Relaxed structures: R-3c Ni3C(11-23) on R-3 Pd20Te7(11-20)

2 cells of Ni3C(11-23) on 1 of Pd20Te7(11-20), with [1-100] along [1-10-1]; the film is strained by +2.6% and −1.0% in the plane and −0.5% along its normal. The learned potential PET-MAD placed the film on the substrate, for up to three pairs of terminations. DFT then relaxed up to 6 Å on each side of the interface, with the rest of the substrate held and the rest of the film rigid, and the same atoms of each slab alone.

The interface (24 C, 72 Ni, 40 Pd and 14 Te atoms), relaxed in r2SCAN+rVV10:
150
Lattice="7.8188 0 0 -2.4112 9.8793 0 0 0 36" pbc="T T F"
Te 1.383 3.318 6.573
Pd -0.074 1.157 7.029
Pd 3.034 5.218 7.246
Te 5.188 1.668 7.319
Pd 6.842 3.92 7.498
Pd 1.655 9.185 7.558
Te -1.085 8.837 7.918
Pd 0.271 6.449 8.146
Pd 5.268 6.494 8.315
Pd 2.313 1.481 8.431
Pd 4.259 9.234 8.837
Pd 4.472 3.679 8.925
Te 2.725 7.095 8.954
Pd 1.426 4.114 9.205
Pd -0.429 2.032 9.534
Pd 4.664 1.041 9.915
Te -1.159 4.958 10.001
Pd 0.652 8.72 9.982
Pd -1.824 7.754 10.697
Pd 4 5.608 10.909
Te 2.866 2.91 10.995
Pd 1.159 6.124 11.193
Pd 1.532 0.725 11.307
Pd 3.183 8.274 11.382
Te 6.654 0.815 11.625
Pd 0.317 3.396 11.833
Pd 5.305 3.261 11.863
Te 0.172 8.221 12.518
Pd -1.258 5.755 12.644
Pd 4.081 0.553 12.698
Pd 2.494 4.362 13.285
Te 3.996 6.544 13.341
Pd 5.512 9.071 13.26
Pd 1.26 1.741 14.075
Pd 6.228 1.63 14.197
Pd 0.959 6.533 14.374
Te -0.005 4.071 14.476
Pd 5.111 4.247 14.499
Pd 3.05 8.655 14.601
Pd 0.219 9.217 14.865
Te 3.701 2.087 15.038
Pd 5.944 7.028 15.093
Te 7.732 0.124 15.88
Pd 3.182 5.828 15.88
Pd 5.021 0.424 16.898
Pd -0.053 2.636 16.898
Pd 0.341 5.388 16.927
Te 1.62 7.786 16.869
Pd 2.317 0.996 17.006
Pd 5.118 3.052 17.178
Te 5.453 5.556 17.2
Pd 2.527 3.672 17.347
Pd -0.888 8.274 17.293
Pd 4.182 8.104 17.401
Ni 2.645 6.545 18.928
Ni 3.876 1.71 19.018
Ni 6.395 1.682 19.037
C -0.158 3.026 19.047
Ni 1.141 1.706 19.095
Ni -0.036 6.677 19.157
Ni 3.954 4.399 19.339
Ni 6.486 4.4 19.261
Ni 5.263 6.74 19.29
C -1.273 8.11 19.334
Ni 2.752 9.311 19.329
Ni 1.217 4.34 19.356
Ni 0.137 9.348 19.448
Ni 5.285 9.4 19.418
C 2.567 1.188 20.169
C 1.369 6.042 20.153
Ni 5.17 2.774 20.933
Ni -0.062 2.824 20.975
Ni 2.544 2.85 21.012
Ni 1.37 7.725 21.033
Ni 3.913 7.705 21.009
C 3.921 4.13 21.133
Ni -1.177 7.764 21.143
C 2.669 9.082 21.121
Ni 6.447 0.512 21.304
Ni 1.198 0.554 21.333
Ni 0.004 5.423 21.32
Ni 3.817 0.541 21.393
Ni 5.269 5.432 21.356
Ni 2.627 5.455 21.368
C 6.463 2.2 22.14
C 5.241 7.133 22.183
Ni 1.276 3.866 22.945
Ni 3.922 3.867 22.991
Ni 6.488 3.867 23.008
Ni 0.086 8.846 22.96
Ni 2.701 8.832 22.989
Ni 5.269 8.83 23.012
C 1.196 0.282 23.161
C -0.002 5.202 23.155
Ni 2.542 1.605 23.324
Ni 5.129 1.582 23.294
Ni 1.327 6.543 23.311
Ni 3.9 6.521 23.307
Ni -0.087 1.605 23.364
Ni -1.294 6.524 23.386
C 2.571 3.293 24.154
C 1.365 8.233 24.154
Ni 3.795 0.047 24.945
Ni 6.414 0.002 24.937
Ni 5.208 4.941 24.937
Ni 2.589 4.987 24.945
Ni 1.207 0.034 24.996
Ni 0.001 4.973 24.996
C 5.148 1.343 25.156
C 3.942 6.283 25.156
Ni 1.226 2.676 25.285
Ni 3.883 2.695 25.323
Ni 6.484 2.652 25.307
Ni 0.021 7.615 25.285
Ni 2.677 7.635 25.323
Ni 5.279 7.592 25.307
C 6.47 4.354 26.143
C 5.264 9.294 26.143
Ni 2.549 1.123 26.853
Ni 1.344 6.063 26.853
Ni -0.037 1.093 27.049
Ni 5.151 1.05 26.988
Ni -1.243 6.032 27.049
Ni 3.946 5.99 26.988
C 1.297 2.451 27.142
C 0.091 7.391 27.142
Ni 2.596 3.789 27.215
Ni 1.39 8.729 27.215
Ni 5.172 3.647 27.275
Ni -0.023 3.754 27.275
Ni 3.966 8.587 27.275
Ni -1.228 8.694 27.275
C 3.735 0.444 28.185
C 2.529 5.383 28.185
Ni 3.784 2.159 28.866
Ni 2.578 7.098 28.866
Ni 1.286 2.687 29.018
Ni 0.08 7.627 29.018
Ni 6.549 1.915 29.051
Ni 5.344 6.855 29.051
Ni 2.111 0.296 29.152
C 5.16 3.243 29.166
Ni 3.962 4.711 29.153
Ni 0.906 5.236 29.152
C 3.955 8.183 29.166
Ni 2.756 9.651 29.153
Ni 6.485 4.456 29.26
Ni 5.279 9.396 29.26
C 0.449 1.179 29.447
C -0.756 6.119 29.447

The strained slab of R-3c Ni3C(11-23) alone (24 C and 72 Ni atoms), relaxed in r2SCAN+rVV10:
96
Lattice="7.8188 0 0 -2.4112 9.8793 0 0 0 24" pbc="T T F"
C -0.157 3.083 6.844
C -1.362 8.023 6.844
Ni 1.081 1.675 6.854
Ni 6.454 1.714 6.898
Ni 3.998 1.758 6.889
Ni -0.124 6.615 6.853
Ni 2.793 6.697 6.889
Ni 5.249 6.653 6.898
Ni 3.976 4.422 7.099
Ni 6.479 4.421 7.112
Ni 2.77 9.362 7.099
Ni 5.273 9.361 7.112
Ni 1.26 4.279 7.151
Ni 0.055 9.219 7.151
C 2.571 1.102 7.764
C 1.365 6.042 7.764
Ni 2.544 2.782 8.708
Ni 5.178 2.803 8.711
Ni 1.338 7.721 8.708
Ni 3.973 7.743 8.711
Ni -0.027 2.804 8.768
Ni -1.233 7.744 8.768
C 3.864 4.12 8.854
C 2.659 9.059 8.853
Ni 1.21 0.503 9.037
Ni 0.005 5.443 9.037
Ni 3.78 0.5 9.094
Ni 6.443 0.497 9.062
Ni 2.574 5.439 9.094
Ni 5.237 5.437 9.062
C 6.466 2.187 9.899
C 5.26 7.127 9.899
Ni 3.9 3.85 10.707
Ni 1.276 3.858 10.658
Ni 6.477 3.87 10.736
Ni 0.071 8.797 10.658
Ni 2.694 8.789 10.707
Ni 5.272 8.81 10.736
C 1.202 0.254 10.867
C -0.004 5.193 10.867
Ni 2.536 1.58 11.029
Ni 5.11 1.556 11.013
Ni 1.331 6.52 11.029
Ni 3.904 6.495 11.013
Ni -0.083 1.579 11.103
Ni -1.288 6.519 11.103
C 2.56 3.266 11.868
C 1.354 8.206 11.868
Ni 1.196 0.007 12.71
Ni 3.784 0.02 12.659
Ni -0.01 4.946 12.71
Ni 5.197 4.914 12.651
Ni 2.578 4.959 12.659
Ni 3.992 9.854 12.651
C 5.137 1.316 12.87
C 3.931 6.256 12.87
Ni 1.215 2.648 12.999
Ni 6.473 2.625 13.022
Ni 3.872 2.668 13.037
Ni 0.01 7.588 12.999
Ni 2.666 7.607 13.037
Ni 5.268 7.564 13.022
C 6.459 4.327 13.857
C 5.253 9.267 13.857
Ni 2.538 1.096 14.567
Ni 1.333 6.036 14.567
Ni 5.14 1.023 14.702
Ni 3.935 5.963 14.702
Ni -0.048 1.065 14.763
Ni -1.254 6.005 14.763
C 1.286 2.424 14.856
Ni 2.585 3.762 14.929
C 0.08 7.364 14.856
Ni 1.379 8.702 14.929
Ni 5.161 3.62 14.989
Ni -0.034 3.727 14.989
Ni 3.955 8.56 14.989
Ni -1.239 8.666 14.989
C 3.724 0.417 15.899
C 2.518 5.356 15.899
Ni 3.773 2.131 16.58
Ni 2.567 7.071 16.58
Ni 1.275 2.66 16.732
Ni 0.069 7.6 16.732
Ni 6.538 1.888 16.766
Ni 5.333 6.827 16.766
Ni 2.1 0.269 16.866
C 5.149 3.216 16.88
Ni 3.951 4.684 16.867
Ni 0.895 5.209 16.866
C 3.944 8.156 16.88
Ni 2.745 9.624 16.867
Ni 6.474 4.429 16.974
Ni 5.268 9.369 16.974
C 0.439 1.152 17.161
C -0.767 6.092 17.161

The interface (24 C, 72 Ni, 40 Pd and 14 Te atoms), relaxed in r2SCAN+rVV10:
150
Lattice="7.8188 0 0 -2.4112 9.8793 0 0 0 35.84" pbc="T T F"
Te 5.49 1.684 6.548
Pd 1.626 9.336 6.689
Pd -0.935 4.033 6.789
Te -1.067 9.033 7.267
Pd 5.165 6.435 7.498
Pd 0.083 6.619 7.521
Pd 2.405 1.54 7.724
Pd 4.167 9.136 7.815
Pd 4.318 3.719 7.875
Te 2.654 6.909 7.94
Pd -0.253 1.819 8.336
Pd 1.471 4.257 8.254
Pd 4.792 1.136 9.054
Te -1.17 4.934 9.164
Pd 0.891 8.761 9.185
Pd -1.752 7.901 9.699
Te 2.86 2.949 10.007
Pd 3.959 5.57 10
Pd 1.564 0.723 10.405
Pd 1.14 6.125 10.365
Pd 3.312 8.273 10.452
Te 6.73 0.868 10.696
Pd 0.296 3.32 10.864
Pd 5.286 3.235 11.009
Te 0.172 8.221 11.604
Pd 4.133 0.46 11.793
Pd -1.324 5.799 11.803
Pd 2.625 4.404 12.223
Te 4.095 6.678 12.313
Pd 5.526 9.02 12.264
Pd 1.534 1.63 13.109
Pd 6.426 1.605 13.285
Te 0.008 3.943 13.415
Pd 0.952 6.438 13.431
Pd 5.144 4.084 13.79
Pd 3.11 8.905 13.999
Pd 0.263 9.159 14.161
Pd 6.047 7.126 14.285
Te 3.991 1.689 14.412
Pd 3.436 6.113 14.642
Pd 2.219 3.712 14.872
Te -2.338 9.714 14.985
Te 1.472 7.414 15.877
Pd 6.075 3.157 16.43
Te 5.453 5.634 16.437
Pd 4.059 7.96 16.73
Pd 1.858 9.862 16.712
Pd -0.968 7.861 16.89
Pd 3.561 2.61 16.985
Te 0.791 2.975 16.981
Pd 1.687 0.583 17.196
Pd 2.931 5.349 17.152
Pd 6.821 0.725 17.261
Pd 0.204 5.493 17.366
C 4.059 0.346 18.923
Ni 6.872 3.84 18.945
Ni -2.171 8.918 18.912
Ni 0.407 8.875 18.95
Ni 2.972 8.899 18.905
Ni 4.198 4.003 19
Ni 5.404 1.666 19.137
Ni 1.677 3.944 19.079
C 2.891 5.373 19.203
Ni 4.301 6.628 19.195
Ni 0.339 1.666 19.267
Ni 2.858 1.663 19.301
Ni -0.922 6.728 19.279
Ni 1.647 6.691 19.297
C 5.536 3.33 20.049
C 4.341 8.319 20.017
Ni 1.531 0.058 20.842
Ni 0.31 5.012 20.847
Ni 4.166 0.088 20.859
Ni 6.729 0.118 20.884
Ni 5.551 5.031 20.911
Ni 2.998 5.046 21.002
C -0.956 6.372 21.037
C 0.267 1.412 21.056
Ni 1.61 2.733 21.247
Ni 4.175 2.713 21.192
Ni 0.417 7.678 21.213
Ni 2.984 7.7 21.185
Ni 6.785 2.727 21.282
Ni 5.57 7.699 21.283
C 0.435 9.373 22.022
C 1.601 4.431 22.06
Ni 5.454 1.152 22.828
Ni 4.265 6.123 22.84
Ni 0.289 1.155 22.894
Ni 2.856 1.159 22.885
Ni -0.923 6.106 22.882
Ni 1.643 6.117 22.896
C 4.18 2.494 23.034
C 2.976 7.448 23.03
Ni 0.26 3.816 23.186
Ni 5.508 3.832 23.194
Ni -0.91 8.754 23.179
Ni 1.695 8.769 23.245
Ni 4.314 8.773 23.199
Ni 2.891 3.818 23.26
C 6.75 0.582 24.035
C 5.545 5.521 24.035
Ni 1.569 2.229 24.819
Ni 6.769 2.275 24.827
Ni 0.364 7.169 24.819
Ni 5.563 7.214 24.827
Ni 4.181 2.262 24.877
Ni 2.975 7.201 24.877
C 0.303 3.571 25.037
C -0.903 8.511 25.037
Ni -0.962 4.923 25.204
Ni 1.64 4.88 25.189
Ni 4.2 4.903 25.166
Ni 0.434 9.819 25.189
Ni 2.995 9.843 25.166
Ni -2.168 9.862 25.204
C 2.83 1.643 26.024
C 1.625 6.582 26.024
Ni 5.523 3.351 26.735
Ni 4.317 8.291 26.735
Ni 0.307 3.278 26.87
Ni 2.937 3.32 26.931
Ni -0.899 8.218 26.87
Ni 1.731 8.26 26.931
C 4.271 4.679 27.023
C 3.065 9.619 27.023
Ni 6.775 1.077 27.096
Ni 5.57 6.017 27.096
Ni 1.532 0.935 27.157
Ni 4.157 1.042 27.157
Ni 0.327 5.875 27.157
Ni 2.951 5.982 27.157
C 6.708 2.671 28.066
C 5.503 7.611 28.066
Ni -1.061 4.386 28.747
Ni -2.267 9.326 28.747
Ni 1.704 4.143 28.933
Ni 4.26 4.915 28.899
Ni 0.499 9.082 28.933
Ni 3.054 9.854 28.899
C 1.521 0.531 29.047
Ni 0.323 1.999 29.035
Ni 5.085 2.524 29.033
C 0.315 5.471 29.047
Ni -0.883 6.939 29.035
Ni 3.88 7.464 29.033
Ni 2.846 1.744 29.142
Ni 1.64 6.684 29.142
C 3.423 3.407 29.328
C 2.218 8.347 29.328

The interface (24 C, 72 Ni, 40 Pd and 14 Te atoms), relaxed in r2SCAN+rVV10:
150
Lattice="7.8188 0 0 -2.4112 9.8793 0 0 0 35.84" pbc="T T F"
Te -0.136 4.087 6.6
Pd 6.239 1.533 6.81
Pd 1.099 1.626 7.023
Pd 1.11 6.403 7.061
Pd 2.878 8.741 7.143
Te 3.704 1.841 7.229
Pd 5.15 4.129 7.399
Pd 0.204 9.137 7.516
Pd -1.538 6.748 7.565
Te 5.364 9.26 7.729
Pd 2.196 3.949 8.117
Pd 3.577 6.273 8.19
Pd -0.512 2.896 8.989
Pd 5.205 0.745 9.255
Te 1.633 7.822 9.305
Pd 2.372 1.218 9.574
Pd 0.309 5.61 9.639
Pd 4.291 3.379 9.924
Te 5.436 5.771 9.884
Pd 4.128 8.333 10.129
Pd -0.95 8.36 10.071
Te 1.405 3.287 10.77
Pd -0.096 0.891 10.973
Pd 2.831 5.53 10.985
Pd 6.732 4.08 11.466
Pd 1.275 9.419 11.476
Te 5.236 1.658 11.665
Pd -0.064 6.629 12.338
Pd 4.951 6.646 12.288
Te -1.315 9.037 12.574
Pd 2.215 1.607 12.686
Pd 4.285 3.849 12.852
Pd 3.86 9.324 12.994
Te 2.413 7.117 13.132
Pd 1.414 4.382 13.235
Pd -0.511 2.299 13.544
Pd 0.735 9.029 14.239
Pd 4.723 1.395 14.302
Te 6.611 4.866 14.314
Pd 5.97 7.508 14.647
Pd 3.768 5.666 14.826
Te 2.661 2.82 14.998
Pd 0.796 6.395 15.317
Pd 3.225 8.351 15.647
Te 6.966 0.808 15.687
Pd 6.893 3.246 16.543
Pd 4.287 3.749 16.821
Pd 1.473 4.201 16.92
Pd 6.195 5.977 16.938
Pd -2.046 8.803 16.941
Te 0.617 8.755 16.887
Pd 4.707 0.997 17.075
Pd 1.833 1.351 17.08
Te 3.206 6.18 17.327
Ni 5.949 2.684 18.835
Ni 0.656 2.69 18.919
Ni 3.206 2.71 18.889
Ni 4.75 7.553 18.88
Ni -0.506 7.667 18.898
Ni 2.035 7.782 18.884
C 6.183 6.226 18.988
Ni 3.196 0.134 19.149
C 7.257 1.364 19.058
Ni -0.438 4.871 19.075
Ni 0.675 0.062 19.203
Ni 5.891 0.098 19.196
Ni 2.032 4.965 19.235
Ni 4.725 5.009 19.16
C 4.573 3.292 19.942
C 3.434 8.278 19.994
Ni 4.608 1.648 20.846
Ni 1.986 1.664 20.803
Ni 6.005 6.545 20.834
Ni 0.791 6.601 20.768
Ni 7.151 1.656 20.892
Ni 3.408 6.589 20.856
C 3.276 0.328 20.964
C 2.071 5.262 21.015
Ni 0.707 3.944 21.134
Ni 5.958 3.937 21.108
Ni -0.466 8.873 21.124
Ni 4.795 8.873 21.12
Ni 3.371 3.938 21.221
Ni 2.15 8.878 21.206
C 0.702 2.261 21.991
C -0.492 7.191 21.971
Ni 0.687 0.572 22.823
Ni 3.256 0.579 22.813
Ni 5.892 0.57 22.768
Ni -0.528 5.516 22.829
Ni 2.034 5.528 22.835
Ni 4.688 5.52 22.764
C 5.962 4.183 22.954
C 4.765 9.121 22.969
Ni 2.051 2.873 23.119
Ni 4.633 2.852 23.135
Ni 0.843 7.811 23.116
Ni 3.428 7.797 23.136
Ni -0.568 2.87 23.194
Ni -1.772 7.794 23.171
C 4.605 1.163 23.97
C 3.399 6.102 23.97
Ni 3.381 4.409 24.761
Ni 5.969 4.422 24.812
Ni 0.762 4.454 24.753
Ni 2.176 9.349 24.761
Ni -0.444 9.394 24.753
Ni 4.764 9.362 24.812
C 2.028 3.113 24.972
C 0.823 8.053 24.972
Ni 0.692 1.804 25.124
Ni 3.293 1.761 25.139
Ni 5.949 1.78 25.101
Ni -0.514 6.744 25.124
Ni 2.088 6.701 25.139
Ni 4.744 6.72 25.101
C 0.706 0.102 25.959
C -0.499 5.041 25.959
Ni 4.627 3.333 26.669
Ni 3.421 8.272 26.669
Ni 2.025 3.406 26.805
Ni 0.819 8.345 26.805
Ni -0.606 3.364 26.865
Ni -1.811 8.303 26.865
Ni 4.58 0.667 27.031
C 5.88 2.005 26.958
Ni 3.375 5.607 27.031
C 4.674 6.945 26.958
Ni 7.199 0.702 27.091
Ni 2.004 0.809 27.091
Ni 5.993 5.642 27.091
Ni 0.799 5.749 27.091
C 3.441 4.013 28.001
C 2.236 8.952 28.001
Ni 3.392 2.298 28.682
Ni 2.187 7.237 28.682
Ni 5.89 1.769 28.834
Ni 4.684 6.709 28.834
Ni 0.627 2.541 28.867
Ni -0.579 7.481 28.867
C 2.016 1.213 28.982
Ni 5.065 4.16 28.968
Ni 2.008 4.684 28.97
C 0.81 6.153 28.982
Ni 3.859 9.1 28.968
Ni 0.803 9.624 28.97
Ni 0.691 0 29.076
Ni -0.514 4.939 29.076
C 6.726 3.277 29.263
C 5.521 8.216 29.263
